Relaxed structures: Pm-3m TiTc(111) on Fm-3m Au(111)

4 cells of TiTc(111) on 9 of Au(111), with [01-1] along [10-1]; the film is strained by −0.1% and −0.1% in the plane and +0.3% along its normal. The learned potential PET-MAD placed the film on the substrate, for up to three pairs of terminations. DFT then relaxed up to 6 Å on each side of the interface, with the rest of the substrate held and the rest of the film rigid, and the same atoms of each slab alone.

The strained slab of Pm-3m TiTc(111) alone (28 Tc and 28 Ti atoms), relaxed in r2SCAN+rVV10:
56
Lattice="8.722 0 0 -4.361 7.5535 0 0 0 25.6" pbc="T T F"
Ti 2.15 0.442 7.263
Ti 6.512 0.441 7.263
Ti -0.028 4.218 7.263
Ti 4.334 4.218 7.263
Tc 2.16 2.954 8.018
Tc 6.521 2.954 8.018
Tc -0.021 6.731 8.018
Tc 4.341 6.731 8.019
Ti -0.02 1.695 8.874
Ti 4.342 1.694 8.874
Ti -2.199 5.471 8.874
Ti 2.162 5.471 8.874
Tc 2.169 0.431 9.714
Tc 6.531 0.431 9.714
Tc -0.011 4.208 9.714
Tc 4.351 4.208 9.714
Ti 2.171 2.948 10.631
Ti 6.532 2.948 10.631
Ti -0.01 6.725 10.631
Ti 4.351 6.725 10.631
Tc -0.005 1.687 11.521
Tc 4.356 1.687 11.521
Tc -2.185 5.463 11.521
Tc 2.176 5.463 11.521
Ti 2.184 0.423 12.405
Ti 6.545 0.423 12.405
Ti 0.004 4.2 12.405
Ti 4.365 4.2 12.405
Tc 2.184 2.941 13.299
Tc 6.545 2.941 13.299
Tc 0.004 6.718 13.299
Tc 4.365 6.718 13.299
Ti 0.004 1.681 14.194
Ti 4.365 1.681 14.194
Ti -2.176 5.458 14.194
Ti 2.185 5.458 14.194
Tc 2.186 0.423 15.084
Tc 6.547 0.423 15.084
Tc 0.005 4.2 15.084
Tc 4.366 4.2 15.084
Ti 2.186 2.94 15.919
Ti 6.547 2.94 15.919
Ti 0.006 6.717 15.919
Ti 4.367 6.717 15.919
Tc 0.007 1.68 16.995
Tc 4.368 1.68 16.995
Tc -2.174 5.456 16.995
Tc 2.188 5.456 16.995
Ti 2.19 0.42 17.67
Ti 6.551 0.42 17.67
Ti 0.01 4.197 17.67
Ti 4.371 4.197 17.67
Tc 2.19 2.933 18.34
Tc 6.551 2.933 18.34
Tc 0.009 6.709 18.34
Tc 4.37 6.709 18.34

The interface (45 Au, 28 Tc and 28 Ti atoms), relaxed in r2SCAN+rVV10:
101
Lattice="8.722 0 0 -4.361 7.5535 0 0 0 36" pbc="T T F"
Au 0.001 1.676 6.536
Au 2.909 1.676 6.536
Au 5.816 1.676 6.536
Au -1.452 4.194 6.536
Au 1.455 4.194 6.536
Au 4.362 4.194 6.536
Au -2.906 6.712 6.536
Au 0.001 6.712 6.536
Au 2.909 6.712 6.536
Au 1.454 2.514 8.963
Au 4.361 2.514 8.963
Au 7.269 2.514 8.963
Au 0 5.032 8.963
Au 2.907 5.032 8.963
Au 5.815 5.032 8.963
Au -1.454 7.55 8.963
Au 1.454 7.55 8.963
Au 4.361 7.55 8.963
Au 1.454 0.839 11.335
Au 4.361 0.839 11.335
Au 7.268 0.839 11.335
Au 0 3.357 11.335
Au 2.907 3.357 11.335
Au 5.815 3.357 11.335
Au -1.454 5.875 11.335
Au 1.454 5.875 11.335
Au 4.361 5.875 11.335
Au 5.846 1.661 13.533
Au 0.088 1.635 13.643
Au 2.988 6.661 13.642
Au 2.892 1.614 13.691
Au -1.411 4.224 13.712
Au 4.409 4.243 13.69
Au -0.002 6.664 13.712
Au 1.493 4.174 13.763
Au -2.82 6.664 13.805
Au 5.933 0.014 15.823
Au 7.316 2.411 15.825
Au 4.448 2.471 15.788
Au -4.236 7.479 16.062
Au 1.464 2.47 16.245
Au 2.95 5.049 16.244
Au -0.023 5.051 16.268
Au 3.294 0.186 16.911
Au 5.848 4.615 16.911
Tc 3.509 3.012 18.207
Tc -0.736 3.056 18.268
Tc 1.352 6.672 18.269
Tc -3.175 6.875 18.413
Ti 5.715 1.742 18.666
Ti 1.409 1.785 18.938
Ti 3.526 5.446 18.934
Ti -0.892 5.554 18.898
Tc 7.895 0.481 19.578
Tc 3.544 0.492 19.702
Tc 5.71 4.246 19.702
Tc 1.344 4.265 19.682
Ti -0.851 3.006 20.725
Ti 3.575 2.976 20.715
Ti 1.336 6.794 20.725
Ti -3.001 6.773 20.81
Tc 5.728 1.733 21.52
Tc 1.356 1.755 21.569
Tc -0.82 5.514 21.569
Tc 3.523 5.509 21.568
Ti 3.548 0.489 22.487
Ti 7.883 0.489 22.458
Ti 5.716 4.244 22.487
Ti 1.357 4.257 22.463
Tc -0.818 2.995 23.35
Tc 3.543 2.995 23.35
Tc -2.998 6.771 23.35
Tc 1.363 6.771 23.35
Ti 1.363 1.736 24.244
Ti 5.724 1.736 24.244
Ti -0.818 5.513 24.244
Ti 3.543 5.513 24.244
Tc 3.545 0.477 25.126
Tc 7.906 0.477 25.126
Tc 1.364 4.253 25.126
Tc 5.725 4.253 25.126
Ti -0.817 2.994 25.988
Ti 3.544 2.994 25.988
Ti -2.997 6.771 25.988
Ti 1.364 6.771 25.988
Tc 1.365 1.736 26.916
Tc 5.726 1.736 26.916
Tc -0.816 5.512 26.916
Tc 3.545 5.512 26.916
Ti 3.547 0.478 27.786
Ti 7.908 0.478 27.786
Ti 1.366 4.255 27.786
Ti 5.727 4.255 27.786
Tc -0.81 2.993 28.588
Tc 3.551 2.993 28.588
Tc -2.991 6.769 28.588
Tc 1.37 6.769 28.588
Ti 1.374 1.734 29.389
Ti 5.735 1.734 29.389
Ti -0.806 5.51 29.389
Ti 3.555 5.51 29.389

The strained slab of Pm-3m TiTc(111) alone (28 Tc and 28 Ti atoms), relaxed in r2SCAN+rVV10:
56
Lattice="8.722 0 0 -4.361 7.5535 0 0 0 25.6" pbc="T T F"
Tc 3.489 3.028 7.273
Tc -3.251 6.912 7.34
Tc 1.464 6.918 7.343
Tc -0.901 2.857 7.352
Ti 1.416 1.84 8.02
Ti 5.55 1.83 8.026
Ti 3.476 5.422 8.025
Ti -0.873 5.55 8.017
Tc 7.837 0.525 8.417
Tc 3.489 0.493 8.734
Tc 1.283 4.298 8.741
Tc 5.686 4.293 8.728
Ti -0.874 3.038 9.742
Ti 3.484 3.03 9.744
Ti -3.054 6.805 9.732
Ti 1.303 6.803 9.738
Tc 1.304 1.766 10.58
Tc 5.672 1.768 10.59
Tc -0.874 5.548 10.575
Tc 3.49 5.551 10.582
Ti 3.476 0.514 11.498
Ti 7.845 0.515 11.477
Ti 1.3 4.292 11.506
Ti 5.659 4.297 11.499
Tc -0.875 3.031 12.372
Tc 3.486 3.031 12.372
Tc -3.056 6.808 12.372
Tc 1.305 6.808 12.372
Ti 1.305 1.772 13.266
Ti 5.666 1.772 13.266
Ti -0.875 5.549 13.266
Ti 3.486 5.549 13.266
Tc 3.487 0.513 14.148
Tc 7.848 0.513 14.148
Tc 1.306 4.29 14.148
Tc 5.667 4.29 14.148
Ti -0.874 3.03 15.01
Ti 3.487 3.03 15.01
Ti -3.055 6.807 15.01
Ti 1.306 6.807 15.01
Tc 1.307 1.772 15.938
Tc 5.668 1.772 15.938
Tc -0.874 5.548 15.938
Tc 3.487 5.548 15.938
Ti 3.489 0.514 16.808
Ti 7.85 0.514 16.808
Ti 1.309 4.291 16.808
Ti 5.67 4.291 16.808
Tc -0.868 3.029 17.61
Tc 3.493 3.029 17.61
Tc -3.049 6.806 17.61
Tc 1.312 6.806 17.61
Ti 1.316 1.77 18.411
Ti 5.677 1.77 18.411
Ti -0.864 5.546 18.411
Ti 3.497 5.546 18.411
